Relaxed surfaces of CsAuTe (Pmma)

Miller indices refer to the conventional cell with roughly a = 6.3 Å, b = 5.3 Å, c = 7.2 Å. A slab's termination, or an adsorbate's site, needn't be the most stable one. Unless it was free, the lattice is the bulk crystal's, which may come from another functional.

A (001) slab (4 Au, 4 Cs and 4 Te atoms), relaxed in r2SCAN:
12
Lattice="5.3995 0 0 0 6.2348 0 0 0 27.8892" pbc="T T F"
Te 2.7 1.559 8.18
Cs 0 4.676 8.241
Au 2.7 0.017 10.294
Au 2.7 3.101 10.294
Cs 0 1.559 12.392
Te 2.7 4.676 12.381
Te 2.7 1.559 15.508
Cs 0 4.676 15.497
Au 2.7 3.134 17.596
Au 2.7 6.218 17.596
Cs 0 1.559 19.649
Te 2.7 4.676 19.71

A (012) slab (10 Au, 10 Cs and 10 Te atoms), relaxed in r2SCAN:
30
Lattice="6.2348 0 0 0 13.0391 0 0 0 31.9641" pbc="T T F"
Te 1.559 1.191 8.354
Cs 4.676 11.989 9.56
Au 3.205 2.333 9.993
Au 6.147 2.333 9.993
Cs 1.559 5.5 10.189
Te 1.559 9.522 11.078
Te 4.676 3.632 11.764
Au 0.039 10.753 12.83
Au 3.079 10.753 12.83
Cs 4.676 7.447 12.919
Cs 1.559 1.188 13.064
Te 1.559 5.12 14.267
Te 4.676 11.924 14.536
Cs 4.676 2.879 15.761
Au 0 6.331 15.982
Au 3.117 6.331 15.982
Cs 1.559 9.784 16.204
Te 1.559 0.739 17.428
Te 4.676 7.542 17.697
Cs 4.676 11.474 18.9
Cs 1.559 5.216 19.045
Au 3.156 1.909 19.134
Au 6.196 1.909 19.134
Te 1.559 9.031 20.2
Te 4.676 3.14 20.886
Cs 4.676 7.162 21.775
Au 0.087 10.33 21.971
Au 3.03 10.33 21.971
Cs 1.559 0.674 22.404
Te 4.676 11.472 23.61

A (011) slab (8 Au, 8 Cs and 8 Te atoms), relaxed in r2SCAN:
24
Lattice="6.2348 0 0 0 9.0859 0 0 0 31.9049" pbc="T T F"
Te 1.559 8.913 8.321
Cs 1.559 4.801 8.633
Au 3.165 1.567 9.403
Au 6.188 1.567 9.403
Cs 4.676 7.511 10.549
Te 4.676 3.388 10.561
Te 1.559 5.777 12.614
Cs 1.559 1.674 12.767
Au 0.017 7.496 13.851
Au 3.1 7.496 13.851
Cs 4.676 4.17 14.659
Te 4.676 0.12 15.041
Te 1.559 2.548 16.864
Cs 1.559 7.584 17.246
Au 3.134 4.258 18.054
Au 6.218 4.258 18.054
Cs 4.676 0.994 19.138
Te 4.676 5.977 19.291
Te 1.559 8.367 21.344
Cs 1.559 4.243 21.356
Au 0.047 1.101 22.502
Au 3.07 1.101 22.502
Cs 4.676 6.954 23.272
Te 4.676 2.841 23.584
